Relaxed point defects in ZrMoN (P4/nmm)

Each is one defect in a periodic cell, named by the atoms that it adds and removes. Nearby atoms may have rearranged, and its site needn't be the most stable one. Unless it was free, the lattice is the bulk crystal's, which may come from another functional.

One N vacancy (Mo20N19Zr20), relaxed in r2SCAN:
59
Lattice="-9.6456 -3.2152 0 3.2152 -9.6456 0 3.2152 6.4304 7.8118" pbc="T T T"
N -7.234 -7.234 1.043
N -4.011 -7.227 1.035
N -0.811 -7.226 1.035
N -4.012 -4.027 1.035
N -0.812 -4.026 1.035
N -4.019 -0.804 1.043
N -4.019 -10.454 1.054
N 2.416 -7.234 1.054
N -7.238 -4.019 1.054
N -0.804 -0.8 1.054
Zr -5.632 -8.847 1.229
Zr -2.413 -8.841 1.214
Zr 0.809 -8.847 1.229
Zr -5.625 -5.625 1.214
Zr 0.803 -5.628 1.214
Zr -5.632 -2.406 1.229
Zr -2.41 -2.413 1.214
Zr 0.809 -2.406 1.229
Zr -2.411 -5.627 1.29
Zr -8.842 -2.411 1.252
Mo -4.02 -7.239 3.229
Mo -0.799 -7.235 3.229
Mo -4.024 -4.018 3.229
Mo -0.803 -4.014 3.229
Mo 2.411 -4.019 3.239
Mo -4.019 -0.804 3.239
Mo 2.416 -7.242 3.261
Mo -7.242 -0.809 3.261
Mo -0.796 -0.799 3.261
Mo 2.406 -0.796 3.261
Mo -5.623 -5.632 4.554
Mo -2.411 -5.627 4.551
Mo 0.8 -5.622 4.554
Mo 4.017 -5.634 4.574
Mo -5.634 -2.41 4.574
Mo -2.416 -2.415 4.554
Mo 0.805 -2.404 4.574
Mo -5.622 0.808 4.554
Mo -2.404 0.802 4.574
Mo 0.804 0.804 4.665
Zr -4.012 -4.023 6.576
Zr -0.808 -4.026 6.576
Zr 2.411 -4.019 6.581
Zr 5.63 -4.012 6.576
Zr -4.019 -0.804 6.581
Zr -0.845 -0.846 6.589
Zr 2.454 -0.845 6.589
Zr -4.026 2.415 6.576
Zr -0.846 2.453 6.589
Zr 2.453 2.454 6.589
N -2.411 -5.627 6.767
N 0.805 -5.635 6.755
N -2.403 -2.411 6.755
N 0.802 -2.413 6.764
N 4.018 -2.403 6.755
N -5.635 0.803 6.755
N -2.413 0.806 6.764
N 4.021 0.802 6.764
N 0.806 4.021 6.764
